Relaxed point defects in Pb3Te2Se (P-3m1)

Each is one defect in a periodic cell, named by the atoms that it adds and removes. Nearby atoms may have rearranged, and its site needn't be the most stable one. Unless it was free, the lattice is the bulk crystal's, which may come from another functional.

One Se vacancy (Pb27Se8Te18, charge +2), loosely relaxed in r2SCAN+rVV10:
53
Lattice="6.7598 -3.9028 -11.0144 0 7.8055 -11.0144 6.7598 3.9028 11.0144" pbc="T T T"
Pb 6.768 3.901 -21.845
Pb 6.764 1.099 -14.756
Pb 4.36 5.297 -14.777
Pb 9.19 5.304 -14.753
Te 4.491 2.579 -12.957
Te 6.771 6.524 -12.959
Te 6.757 -1.326 -12.919
Te 9.029 2.592 -12.946
Te 2.252 6.505 -12.929
Te 11.29 6.517 -12.922
Pb 6.756 3.902 -11.214
Te 6.768 1.32 -9.127
Te 4.514 5.199 -9.119
Te 8.999 5.185 -9.127
Pb 6.761 -1.109 -7.29
Pb 2.417 6.404 -7.278
Pb 11.096 6.4 -7.297
Pb 4.492 2.602 -7.196
Pb 9.024 2.595 -7.2
Pb 6.755 6.52 -7.195
Se 4.502 0.011 -5.516
Se 9.02 0.004 -5.518
Se 2.265 3.889 -5.521
Se 6.764 3.9 -5.536
Se 11.268 3.894 -5.517
Se 4.524 7.802 -5.521
Se 9.002 7.801 -5.516
Pb 2.274 1.3 -3.838
Pb 6.773 1.332 -3.843
Pb 11.264 1.304 -3.833
Pb 4.544 5.187 -3.848
Pb 8.995 5.182 -3.842
Pb 6.773 9.083 -3.84
Te 4.512 2.601 -1.925
Te 9.016 2.599 -1.921
Te 6.762 6.497 -1.923
Pb 8.991 0.038 -0.003
Pb 4.543 0.055 -0.01
Pb 2.308 3.895 -0.015
Pb 6.763 3.901 -0.009
Pb 11.218 3.904 0.001
Pb 8.985 7.745 -0.004
Pb 4.538 7.762 -0.012
Te 2.276 1.312 1.924
Te 6.765 1.305 1.905
Te 11.257 1.303 1.914
Te 4.512 5.2 1.904
Te 9.012 5.197 1.908
Te 6.758 9.082 1.928
Pb 4.532 2.619 3.822
Pb 8.986 2.613 3.829
Pb 6.754 6.469 3.827
Se 6.765 3.897 5.516

One Se vacancy (Pb27Se8Te18, charge -2), relaxed in r2SCAN+rVV10:
53
Lattice="6.7598 -3.9028 -11.0144 0 7.8055 -11.0144 6.7598 3.9028 11.0144" pbc="T T T"
Pb 4.649 5.166 -15.161
Pb 6.903 1.581 -15.075
Pb 8.852 5.004 -14.987
Te 6.786 -1.211 -13.004
Te 4.568 2.608 -12.966
Te 11.206 6.447 -12.987
Te 2.32 6.467 -13.01
Te 8.989 2.612 -12.927
Te 6.76 6.453 -12.949
Pb 4.565 0.015 -11.088
Pb 9.015 7.755 -11.074
Pb 8.962 -0.021 -10.959
Pb 2.309 3.946 -11.044
Pb 11.27 3.949 -10.971
Pb 4.459 7.755 -11
Pb 6.753 3.878 -10.83
Te 9.08 5.255 -9.061
Te 6.74 1.205 -9.044
Te 4.45 5.233 -9.037
Pb 4.52 2.619 -7.206
Pb 9.017 2.592 -7.172
Pb 6.755 6.489 -7.192
Pb 11.447 6.707 -7.052
Pb 6.624 -1.588 -6.976
Pb 2.118 6.534 -6.89
Se 9.013 -0.007 -5.514
Se 4.477 0.051 -5.534
Se 2.289 3.844 -5.501
Se 6.767 3.899 -5.496
Se 11.273 3.904 -5.52
Se 4.552 7.795 -5.507
Se 8.975 7.81 -5.528
Pb 11.268 1.308 -3.865
Pb 6.773 1.247 -3.794
Pb 2.248 1.277 -3.829
Pb 4.511 5.205 -3.769
Pb 9.08 5.231 -3.806
Pb 6.772 9.116 -3.843
Te 4.5 2.587 -1.897
Te 9.017 2.599 -1.921
Te 6.767 6.515 -1.903
Pb 6.763 3.901 -0.006
Te 2.201 1.287 1.932
Te 6.759 1.285 1.887
Te 11.298 1.284 1.896
Te 4.507 5.203 1.904
Te 9.029 5.212 1.879
Te 6.767 9.152 1.917
Pb 9.018 2.595 3.747
Pb 4.447 2.572 3.788
Pb 6.754 6.553 3.774
Se 6.759 3.901 5.476
Pb 6.777 3.921 10.816

One Se vacancy (Pb27Se8Te18, charge +1, atomic moments summing to 0.4 μB), relaxed in r2SCAN+rVV10:
53
Lattice="6.7598 -3.9028 -11.0144 0 7.8055 -11.0144 6.7598 3.9028 11.0144" pbc="T T T"
Pb 6.747 3.899 -21.981
Pb 6.739 1.233 -14.826
Pb 4.453 5.233 -14.844
Pb 9.061 5.241 -14.849
Te 2.28 6.493 -12.961
Te 11.243 6.486 -12.951
Te 6.768 -1.283 -12.949
Te 4.509 2.583 -12.925
Te 9.013 2.605 -12.942
Te 6.777 6.507 -12.943
Pb 6.782 3.9 -11.074
Te 6.76 1.277 -9.098
Te 4.485 5.208 -9.085
Te 9.043 5.216 -9.095
Pb 6.788 -1.241 -7.223
Pb 4.499 2.602 -7.196
Pb 9.012 2.603 -7.203
Pb 2.314 6.471 -7.208
Pb 6.757 6.507 -7.199
Pb 11.224 6.46 -7.203
Se 4.503 -0.007 -5.514
Se 9.024 0.008 -5.522
Se 2.265 3.903 -5.525
Se 6.764 3.901 -5.519
Se 11.263 3.889 -5.516
Se 4.524 7.802 -5.524
Se 9.003 7.803 -5.515
Pb 2.27 1.294 -3.842
Pb 6.766 1.306 -3.831
Pb 11.276 1.294 -3.834
Pb 4.521 5.195 -3.834
Pb 9.014 5.197 -3.824
Pb 6.77 9.098 -3.84
Te 4.51 2.602 -1.919
Te 9.015 2.598 -1.922
Te 6.761 6.504 -1.919
Pb 4.535 0.035 -0.012
Pb 9.008 0.025 -0.003
Pb 2.287 3.912 -0.011
Pb 6.762 3.901 -0.005
Pb 11.242 3.887 0
Pb 4.518 7.774 -0.007
Pb 8.993 7.765 0
Te 2.259 1.315 1.895
Te 6.766 1.299 1.904
Te 11.278 1.291 1.914
Te 4.511 5.204 1.906
Te 9.016 5.198 1.906
Te 6.751 9.099 1.912
Pb 4.514 2.604 3.802
Pb 9.008 2.603 3.812
Pb 6.76 6.494 3.809
Se 6.765 3.898 5.495

One Se vacancy (Pb27Se8Te18, charge -1, atomic moments summing to 0.4 μB), relaxed in r2SCAN+rVV10:
53
Lattice="6.7598 -3.9028 -11.0144 0 7.8055 -11.0144 6.7598 3.9028 11.0144" pbc="T T T"
Pb 4.617 5.172 -15.054
Pb 6.807 1.467 -14.992
Pb 8.908 5.122 -14.937
Te 6.78 -1.228 -12.986
Te 2.309 6.478 -12.996
Te 11.216 6.463 -12.97
Te 4.545 2.597 -12.945
Te 8.99 2.617 -12.944
Te 6.768 6.473 -12.943
Pb 4.534 -0.006 -11.054
Pb 8.994 0.001 -10.992
Pb 2.28 3.916 -11.036
Pb 11.267 3.911 -11.002
Pb 4.487 7.786 -11.009
Pb 9.018 7.789 -11.044
Pb 6.77 3.882 -10.881
Te 6.747 1.222 -9.063
Te 4.46 5.223 -9.052
Te 9.072 5.24 -9.076
Pb 4.516 2.616 -7.199
Pb 9.008 2.598 -7.187
Pb 6.753 6.491 -7.193
Pb 6.719 -1.471 -7.058
Pb 11.387 6.586 -7.108
Pb 2.151 6.527 -6.997
Se 4.487 0.02 -5.523
Se 9.017 -0.001 -5.516
Se 2.279 3.875 -5.511
Se 6.764 3.9 -5.503
Se 11.268 3.899 -5.518
Se 4.53 7.795 -5.513
Se 8.998 7.809 -5.522
Pb 2.252 1.28 -3.834
Pb 6.762 1.263 -3.802
Pb 11.278 1.301 -3.847
Pb 4.509 5.203 -3.793
Pb 9.057 5.226 -3.809
Pb 6.775 9.114 -3.843
Te 4.502 2.592 -1.906
Te 9.016 2.597 -1.924
Te 6.765 6.509 -1.911
Pb 6.763 3.901 -0.006
Te 2.222 1.301 1.915
Te 6.76 1.29 1.895
Te 11.297 1.28 1.909
Te 4.509 5.203 1.909
Te 9.026 5.209 1.89
Te 6.758 9.132 1.908
Pb 4.471 2.576 3.791
Pb 9.02 2.595 3.771
Pb 6.765 6.537 3.783
Se 6.763 3.9 5.483
Pb 6.762 3.919 10.864

One Se vacancy (Pb27Se8Te18, charge -3, atomic moments summing to 0.4 μB), loosely relaxed in r2SCAN+rVV10:
53
Lattice="6.7598 -3.9028 -11.0144 0 7.8055 -11.0144 6.7598 3.9028 11.0144" pbc="T T T"
Pb 4.708 5.115 -15.182
Pb 6.847 1.632 -15.129
Pb 8.768 4.998 -15.083
Te 6.785 -1.213 -13.021
Te 11.2 6.446 -13.017
Te 2.319 6.469 -13.023
Te 4.564 2.616 -12.942
Te 8.993 2.614 -12.936
Te 6.759 6.452 -12.929
Pb 4.588 0.003 -11.061
Pb 9.041 7.733 -11.056
Pb 8.94 -0.011 -10.989
Pb 2.311 3.967 -11.036
Pb 11.245 3.971 -10.993
Pb 4.455 7.736 -11.013
Pb 6.769 3.887 -10.822
Te 6.744 1.204 -9.027
Te 4.452 5.232 -9.027
Te 9.088 5.257 -9.032
Pb 4.523 2.617 -7.197
Pb 9.016 2.596 -7.175
Pb 6.758 6.486 -7.189
Pb 11.523 6.707 -6.958
Pb 6.68 -1.64 -6.915
Pb 2.059 6.586 -6.867
Se 4.489 0.035 -5.532
Se 9.03 0.022 -5.513
Se 2.279 3.861 -5.501
Se 6.77 3.896 -5.477
Se 11.256 3.875 -5.518
Se 4.544 7.796 -5.505
Se 8.984 7.809 -5.526
Pb 11.269 1.304 -3.856
Pb 6.773 1.228 -3.782
Pb 2.246 1.278 -3.838
Pb 4.5 5.213 -3.761
Pb 9.091 5.236 -3.791
Pb 6.77 9.119 -3.843
Te 4.5 2.584 -1.895
Te 9.021 2.596 -1.914
Te 6.771 6.517 -1.898
Pb 6.762 3.901 -0.011
Te 2.201 1.283 1.91
Te 6.755 1.283 1.877
Te 11.296 1.281 1.904
Te 4.505 5.204 1.893
Te 9.028 5.216 1.874
Te 6.768 9.154 1.895
Pb 9.029 2.587 3.741
Pb 4.435 2.565 3.777
Pb 6.754 6.572 3.766
Se 6.756 3.903 5.461
Pb 6.762 3.912 10.802

One Te vacancy (Pb27Se9Te17, charge +2), relaxed in r2SCAN+rVV10:
53
Lattice="6.7598 -3.9028 -11.0144 0 7.8055 -11.0144 6.7598 3.9028 11.0144" pbc="T T T"
Se 6.74 3.889 -16.52
Pb 4.366 5.104 -14.934
Pb 9.169 5.109 -14.926
Pb 6.755 1.275 -14.821
Te 6.758 -1.301 -12.916
Te 4.522 2.617 -12.923
Te 8.999 2.618 -12.932
Te 2.272 6.507 -12.922
Te 11.245 6.508 -12.932
Pb 6.747 3.768 -10.901
Te 6.749 1.299 -9.121
Te 4.49 5.188 -9.106
Te 9.015 5.205 -9.109
Pb 6.746 6.509 -7.303
Pb 4.437 2.595 -7.196
Pb 9.067 2.599 -7.218
Pb 2.202 6.443 -7.2
Pb 11.294 6.458 -7.216
Pb 6.756 -1.297 -7.05
Se 4.51 -0.006 -5.516
Se 9.019 0.026 -5.51
Se 2.252 3.899 -5.505
Se 6.773 3.869 -5.503
Se 11.268 3.905 -5.514
Se 4.485 7.82 -5.498
Se 9.048 7.813 -5.503
Pb 6.776 1.473 -3.916
Pb 2.239 1.307 -3.799
Pb 11.284 1.315 -3.811
Pb 4.486 5.188 -3.801
Pb 9.039 5.192 -3.81
Pb 6.765 9.136 -3.802
Te 4.514 2.585 -1.908
Te 9.007 2.583 -1.911
Te 6.762 6.506 -1.934
Pb 2.266 3.907 -0.027
Pb 6.762 3.929 -0.033
Pb 11.254 3.911 -0.02
Pb 4.521 7.798 -0.039
Pb 8.991 7.791 -0.032
Pb 6.763 11.691 -0.029
Pb 4.388 0.071 0.11
Pb 9.128 0.084 0.117
Te 2.255 1.298 1.898
Te 6.766 1.321 1.903
Te 11.271 1.314 1.89
Te 4.516 5.211 1.884
Te 9.007 5.207 1.893
Te 6.759 9.097 1.886
Pb 4.53 2.674 3.808
Pb 8.985 2.661 3.814
Pb 6.752 6.506 3.809
Se 6.763 3.907 5.505

One Te vacancy (Pb27Se9Te17, charge -2, atomic moments summing to 0.9 μB), relaxed in r2SCAN+rVV10:
53
Lattice="6.7598 -3.9028 -11.0144 0 7.8055 -11.0144 6.7598 3.9028 11.0144" pbc="T T T"
Se 6.744 3.913 -16.521
Pb 6.78 1.336 -14.831
Pb 4.632 5.25 -14.781
Pb 8.768 5.415 -14.723
Te 6.785 -1.289 -12.929
Te 4.552 2.631 -12.886
Te 9.029 2.649 -12.931
Te 2.301 6.52 -12.903
Te 11.228 6.533 -12.899
Pb 7.861 7.175 -11.984
Pb 6.779 4.086 -11.111
Pb 4.667 7.75 -11.112
Pb 2.274 3.921 -10.971
Pb 11.231 3.967 -10.972
Te 6.782 1.358 -9.146
Te 9.022 5.246 -9.098
Te 4.541 5.219 -9.046
Pb 6.738 -1.309 -7.344
Pb 4.568 2.599 -7.173
Pb 9.004 2.685 -7.21
Pb 2.272 6.563 -7.162
Pb 11.211 6.554 -7.175
Pb 6.767 6.521 -7.091
Se 4.558 -0.012 -5.484
Se 9.06 0.015 -5.53
Se 2.283 3.926 -5.496
Se 6.772 3.927 -5.48
Se 11.294 3.921 -5.492
Se 4.543 7.805 -5.475
Se 9.122 7.869 -5.4
Pb 2.302 1.295 -3.819
Pb 11.249 1.288 -3.835
Pb 9.006 5.131 -3.754
Pb 4.546 5.234 -3.815
Pb 6.692 9.123 -3.756
Pb 6.868 1.023 -3.745
Te 4.555 2.598 -1.907
Te 9.041 2.555 -1.865
Te 6.785 6.521 -1.871
Pb 13.493 0.011 0.008
Pb 6.789 3.843 0.047
Pb 2.289 3.924 -0.032
Pb 11.275 3.862 0.018
Te 2.325 1.297 1.858
Te 6.81 1.297 1.939
Te 11.251 1.291 1.884
Te 4.532 5.221 1.922
Te 9.044 5.214 1.936
Te 6.786 9.132 1.937
Pb 4.574 2.568 3.795
Pb 9.043 2.558 3.841
Pb 6.767 6.509 3.843
Se 6.805 3.939 5.523

One Te vacancy (Pb27Se9Te17, charge +1, atomic moments summing to 0.4 μB), relaxed in r2SCAN+rVV10:
53
Lattice="6.7598 -3.9028 -11.0144 0 7.8055 -11.0144 6.7598 3.9028 11.0144" pbc="T T T"
Se 6.738 3.886 -16.537
Pb 4.453 5.152 -14.867
Pb 6.764 1.297 -14.823
Pb 9.05 5.197 -14.841
Te 6.765 -1.299 -12.931
Te 4.52 2.61 -12.918
Te 9 2.63 -12.934
Te 2.268 6.505 -12.921
Te 11.253 6.512 -12.93
Pb 4.513 -0.001 -11.027
Pb 6.738 3.906 -10.987
Pb 4.504 7.805 -10.992
Te 6.775 1.339 -9.151
Te 4.495 5.187 -9.086
Te 9.004 5.214 -9.1
Pb 6.737 -1.307 -7.164
Pb 4.469 2.579 -7.199
Pb 9.046 2.613 -7.208
Pb 2.214 6.475 -7.193
Pb 6.733 6.503 -7.232
Pb 11.28 6.473 -7.209
Se 4.508 -0.008 -5.52
Se 9.022 0.039 -5.539
Se 6.762 3.843 -5.466
Se 2.258 3.899 -5.507
Se 11.269 3.91 -5.504
Se 4.449 7.827 -5.458
Se 9.077 7.836 -5.471
Pb 6.808 1.348 -3.853
Pb 2.26 1.302 -3.804
Pb 11.277 1.309 -3.814
Pb 4.492 5.195 -3.797
Pb 9.029 5.2 -3.801
Pb 6.761 9.122 -3.797
Te 4.522 2.572 -1.908
Te 9.016 2.59 -1.907
Te 6.759 6.504 -1.916
Pb 8.983 0.001 -0.01
Pb 2.272 3.905 -0.036
Pb 6.755 3.908 -0.018
Pb 4.501 7.807 -0.016
Pb 9.003 7.8 -0.023
Te 2.295 1.288 1.861
Te 6.765 1.31 1.918
Te 11.225 1.276 1.861
Te 4.511 5.209 1.891
Te 9.012 5.205 1.894
Te 6.76 9.105 1.89
Pb 4.519 2.647 3.814
Pb 9.002 2.645 3.81
Pb 6.753 6.508 3.81
Se 6.765 3.901 5.508
Pb 6.762 3.902 10.992

One Te vacancy (Pb27Se9Te17, charge -1, atomic moments summing to 0.4 μB), relaxed in r2SCAN+rVV10:
53
Lattice="6.7598 -3.9028 -11.0144 0 7.8055 -11.0144 6.7598 3.9028 11.0144" pbc="T T T"
Se 6.735 3.851 -16.553
Pb 6.765 1.317 -14.852
Pb 4.549 5.157 -14.83
Pb 8.898 5.273 -14.693
Te 6.772 -1.308 -12.922
Te 4.542 2.609 -12.882
Te 8.994 2.632 -12.912
Te 2.289 6.494 -12.906
Te 11.227 6.509 -12.906
Pb 6.762 4.359 -11.316
Pb 8.591 7.559 -11.333
Pb 4.682 7.718 -11.11
Pb 6.758 -3.892 -11.023
Pb 4.544 -0.02 -10.996
Pb 2.276 3.918 -11
Pb 11.237 3.924 -10.981
Te 6.773 1.352 -9.155
Te 4.544 5.184 -9.069
Te 8.96 5.236 -9.138
Pb 6.726 -1.281 -7.364
Pb 4.532 2.563 -7.197
Pb 8.991 2.607 -7.206
Pb 2.259 6.507 -7.193
Pb 11.258 6.526 -7.209
Pb 6.715 6.521 -7.144
Se 4.522 -0.017 -5.486
Se 9.051 0.051 -5.542
Se 2.263 3.891 -5.498
Se 11.267 3.902 -5.495
Se 6.766 3.819 -5.419
Se 4.428 7.843 -5.427
Se 9.093 7.836 -5.422
Pb 2.287 1.285 -3.814
Pb 6.828 1.277 -3.8
Pb 11.256 1.292 -3.832
Pb 4.502 5.231 -3.799
Pb 9.036 5.189 -3.778
Pb 6.736 9.11 -3.791
Te 4.538 2.57 -1.893
Te 9.021 2.56 -1.864
Te 6.764 6.501 -1.879
Pb 2.247 3.899 -0.011
Pb 6.761 3.881 0.021
Te 2.312 1.272 1.844
Te 6.795 1.274 1.94
Te 11.231 1.273 1.869
Te 4.506 5.202 1.912
Te 9.021 5.2 1.918
Te 6.762 9.104 1.908
Pb 4.506 2.605 3.827
Pb 9.06 2.604 3.818
Pb 6.76 6.505 3.829
Se 6.775 3.901 5.518

One Te vacancy (Pb27Se9Te17, charge -3, atomic moments summing to 0.4 μB), relaxed in r2SCAN+rVV10:
53
Lattice="6.7598 -3.9028 -11.0144 0 7.8055 -11.0144 6.7598 3.9028 11.0144" pbc="T T T"
Se 6.78 3.906 -16.499
Pb 6.796 1.343 -14.805
Pb 8.973 5.327 -14.759
Pb 4.702 5.307 -14.697
Te 6.781 -1.286 -12.907
Te 4.542 2.62 -12.873
Te 9.061 2.607 -12.905
Te 2.281 6.532 -12.876
Te 11.259 6.541 -12.872
Pb 6.982 6.634 -12.758
Pb 6.744 -3.886 -10.991
Pb 2.308 3.94 -10.952
Pb 11.253 3.979 -10.973
Pb 6.845 4.076 -11.038
Te 6.776 1.322 -9.107
Te 9.036 5.276 -9.112
Te 4.558 5.24 -9.037
Pb 6.746 -1.301 -7.283
Pb 4.57 2.618 -7.186
Pb 9.022 2.713 -7.234
Pb 2.299 6.568 -7.174
Pb 11.239 6.587 -7.158
Pb 6.837 6.537 -7.103
Se 4.518 0.025 -5.478
Se 9.067 0.027 -5.525
Se 2.279 3.924 -5.484
Se 6.79 3.939 -5.474
Se 11.308 3.927 -5.48
Se 4.558 7.79 -5.484
Se 9.133 7.874 -5.411
Pb 6.872 1.194 -3.759
Pb 2.304 1.308 -3.8
Pb 11.239 1.287 -3.806
Pb 4.572 5.244 -3.79
Pb 9.056 5.126 -3.696
Pb 6.727 9.163 -3.708
Te 4.536 2.642 -1.89
Te 6.8 6.529 -1.853
Te 9.045 2.559 -1.848
Pb 4.703 -0.003 -0.032
Pb 6.807 3.837 0.043
Pb 2.284 3.921 -0.006
Pb 11.268 3.875 0.021
Te 2.276 1.32 1.914
Te 6.829 1.295 1.915
Te 11.247 1.296 1.905
Te 4.537 5.217 1.923
Te 9.043 5.226 1.94
Te 6.79 9.13 1.938
Pb 4.598 2.568 3.778
Pb 9.076 2.557 3.856
Pb 6.777 6.519 3.851
Se 6.801 3.953 5.535

One Pb vacancy (Pb26Se9Te18, charge -2), relaxed in r2SCAN+rVV10:
53
Lattice="6.7598 -3.9028 -11.0144 0 7.8055 -11.0144 6.7598 3.9028 11.0144" pbc="T T T"
Se 6.766 3.897 -16.516
Pb 6.762 1.211 -14.767
Pb 4.439 5.238 -14.768
Pb 9.092 5.242 -14.772
Te 6.767 -1.353 -12.897
Te 4.507 2.602 -12.913
Te 9.019 2.597 -12.906
Te 2.221 6.521 -12.904
Te 6.759 6.504 -12.91
Te 11.312 6.521 -12.899
Pb 6.762 3.9 -10.998
Pb 2.225 3.966 -11.019
Pb 4.438 7.798 -11.016
Te 6.758 1.295 -9.105
Te 4.504 5.204 -9.104
Te 9.018 5.205 -9.106
Pb 6.762 -1.365 -7.196
Pb 4.486 2.591 -7.194
Pb 9.021 2.591 -7.201
Pb 2.183 6.544 -7.194
Pb 6.758 6.524 -7.196
Pb 11.32 6.524 -7.193
Se 4.522 0.026 -5.509
Se 9.014 0.015 -5.507
Se 2.271 3.908 -5.511
Se 6.76 3.901 -5.511
Se 11.251 3.89 -5.507
Se 4.51 7.786 -5.511
Se 9.002 7.773 -5.51
Pb 2.198 1.28 -3.824
Pb 6.762 1.28 -3.823
Pb 11.332 1.261 -3.823
Pb 4.497 5.21 -3.817
Pb 9.034 5.211 -3.825
Pb 6.755 9.168 -3.822
Te 4.505 2.597 -1.914
Te 9.016 2.601 -1.916
Te 6.763 6.506 -1.918
Pb 9.078 0.005 -0.006
Pb 2.218 3.844 -0.003
Pb 11.292 3.839 -0.003
Pb 6.759 3.902 -0.023
Pb 4.542 7.862 -0.005
Te 2.207 1.281 1.879
Te 6.762 1.296 1.887
Te 11.302 1.28 1.885
Te 4.503 5.204 1.885
Te 9.013 5.202 1.892
Te 6.753 9.155 1.877
Pb 9.08 2.566 3.749
Pb 6.757 6.591 3.749
Pb 4.429 2.56 3.753
Se 6.754 3.906 5.497

One interstitial Se atom (Pb27Se10Te18, charge -2), loosely relaxed in r2SCAN+rVV10:
55
Lattice="6.7598 -3.9028 -11.0144 0 7.8055 -11.0144 6.7598 3.9028 11.0144" pbc="T T T"
Se 8.592 5.438 -17.028
Se 6.296 3.438 -16.507
Pb 4.513 5.114 -14.905
Pb 6.678 1.215 -14.816
Pb 9.415 4.971 -14.478
Te 6.913 6.421 -13.215
Te 4.452 2.571 -12.934
Te 2.298 6.462 -12.92
Te 6.819 -1.345 -12.783
Te 9.004 2.402 -12.824
Te 11.44 6.605 -12.812
Pb 6.718 3.948 -11.079
Pb 4.638 7.724 -11.146
Pb 4.504 -0.002 -11.007
Pb 2.237 3.923 -10.997
Pb 0.097 7.814 -10.984
Te 8.953 5.235 -9.393
Te 6.786 1.392 -9.187
Te 4.501 5.197 -9.128
Pb 6.47 -1.125 -7.35
Pb 9.046 2.752 -7.256
Pb 11.153 6.387 -7.263
Pb 6.8 6.47 -7.268
Pb 4.462 2.652 -7.206
Pb 2.188 6.705 -7.068
Se 6.741 3.938 -5.553
Se 4.468 0.018 -5.515
Se 9.16 0.626 -5.48
Se 2.258 3.857 -5.483
Se 11.26 3.898 -5.509
Se 4.8 7.647 -5.517
Se 8.977 7.8 -5.549
Pb 6.824 1.346 -3.875
Pb 2.23 1.312 -3.794
Pb 11.284 1.408 -3.794
Pb 4.534 5.161 -3.808
Pb 8.987 5.213 -3.837
Pb 6.82 9.092 -3.812
Te 4.547 2.593 -1.902
Te 9.006 2.661 -1.911
Te 6.766 6.497 -1.916
Pb 8.961 0.009 -0.06
Pb 2.275 3.821 0.041
Pb 6.72 3.897 0.023
Pb 4.543 7.777 0.034
Te 2.523 1.143 1.691
Te 11.215 1.233 1.836
Te 6.764 1.302 1.887
Te 4.522 5.193 1.946
Te 9.014 5.198 1.911
Te 6.777 9.089 1.938
Pb 8.938 2.602 3.81
Pb 6.768 6.492 3.832
Pb 4.299 2.548 3.955
Se 6.792 3.915 5.538

One interstitial Se atom (Pb27Se10Te18, charge -1, atomic moments summing to 0.6 μB), loosely relaxed in r2SCAN+rVV10:
55
Lattice="6.7598 -3.9028 -11.0144 0 7.8055 -11.0144 6.7598 3.9028 11.0144" pbc="T T T"
Se 6.508 3.523 -16.553
Pb 4.527 5.132 -14.92
Pb 6.718 1.231 -14.83
Pb 9.36 4.964 -14.435
Te 6.833 6.437 -13.144
Te 4.492 2.585 -12.951
Te 2.302 6.461 -12.943
Te 6.847 -1.325 -12.789
Te 9.01 2.386 -12.788
Te 11.41 6.577 -12.823
Pb 6.743 3.962 -11.069
Pb 4.565 7.751 -11.09
Pb 2.265 3.904 -11.016
Pb 0.083 7.806 -10.998
Te 8.981 5.234 -9.306
Te 6.799 1.414 -9.214
Te 4.489 5.201 -9.112
Pb 6.309 -1.098 -7.499
Pb 9.071 2.734 -7.263
Pb 4.477 2.652 -7.212
Pb 11.229 6.397 -7.241
Pb 6.781 6.475 -7.244
Pb 2.23 6.615 -7.116
Se 8.316 -2.03 -5.823
Se 8.997 7.787 -5.551
Se 4.443 0.022 -5.531
Se 9.264 0.548 -5.488
Se 2.278 3.876 -5.499
Se 6.761 3.918 -5.54
Se 11.284 3.909 -5.508
Se 4.696 7.682 -5.497
Pb 6.824 1.301 -3.895
Pb 2.235 1.306 -3.8
Pb 11.363 1.392 -3.768
Pb 4.547 5.152 -3.799
Pb 9.011 5.204 -3.833
Pb 6.818 9.081 -3.821
Te 4.56 2.566 -1.918
Te 9.008 2.621 -1.935
Te 6.774 6.491 -1.907
Pb 8.921 -0.025 -0.082
Pb 6.752 3.885 0.005
Pb 11.248 3.9 -0.035
Pb 4.549 7.76 0.046
Pb 2.306 3.807 0.065
Te 2.41 1.168 1.795
Te 11.137 1.178 1.752
Te 6.726 1.3 1.903
Te 4.548 5.171 1.95
Te 9.03 5.189 1.9
Te 6.808 9.08 1.932
Pb 8.932 2.588 3.792
Pb 6.787 6.487 3.819
Pb 4.355 2.53 3.917
Se 6.788 3.885 5.514

One interstitial Te atom (Pb27Se9Te19, charge -2), loosely relaxed in r2SCAN+rVV10:
55
Lattice="6.7598 -3.9028 -11.0144 0 7.8055 -11.0144 6.7598 3.9028 11.0144" pbc="T T T"
Se 7.618 4.521 -16.256
Pb 6.598 1.461 -15.181
Pb 4.625 4.97 -15.204
Pb 9.415 5.33 -14.457
Te 4.475 2.597 -13.139
Te 6.855 -1.193 -13.029
Te 9.003 2.604 -12.963
Te 2.401 6.53 -13.037
Te 6.821 6.511 -12.965
Te 11.524 6.698 -12.554
Pb 6.677 3.882 -11.158
Te 8.992 5.127 -9.453
Te 6.786 1.338 -9.199
Te 4.51 5.246 -9.165
Pb 6.858 -1.28 -7.234
Pb 8.997 2.396 -7.221
Pb 4.5 2.597 -7.248
Pb 2.238 6.613 -7.186
Pb 6.578 6.58 -7.235
Pb 9.737 5.638 -6.6
Te 12.168 6.952 -6.581
Se 4.561 0.04 -5.597
Se 2.302 3.933 -5.601
Se 9.073 0.086 -5.529
Se 11.429 3.463 -5.525
Se 6.64 3.826 -5.534
Se 4.589 7.778 -5.534
Se 8.736 8.186 -5.468
Pb 2.298 1.323 -3.857
Pb 6.734 1.27 -3.868
Pb 4.455 5.167 -3.869
Pb 11.376 1.244 -3.77
Pb 6.762 9.279 -3.754
Pb 8.858 5.141 -3.639
Te 9.029 2.593 -1.974
Te 6.745 6.515 -1.974
Te 4.542 2.618 -1.933
Pb 4.598 -0.012 -0.062
Pb 11.31 3.83 -0.065
Pb 2.274 3.948 -0.06
Pb 8.991 7.88 -0.089
Pb 9.054 0.022 0.005
Pb 0.228 0.151 0.005
Pb 6.8 3.916 -0.03
Pb 4.56 7.821 -0.041
Te 9.084 5.236 1.722
Te 6.875 9.096 1.731
Te 11.325 1.402 1.765
Te 6.792 1.335 1.887
Te 2.442 1.399 1.935
Te 4.556 5.199 1.872
Pb 9.101 2.661 3.718
Pb 6.859 6.553 3.685
Pb 4.591 2.657 3.856
Se 6.853 3.96 5.462
